Relaxed crystal structures

Fe2Al2Si (I4/mmm), relaxed in PBEsol:
{"group": "I4/mmm", "cell": {"a": 2.853, "c": 14.139}, "sites": [["Si", "2a", 0, 0, 0], ["Fe", "4e", 0, 0, 0.4066], ["Al", "4e", 0, 0, 0.1868]]}
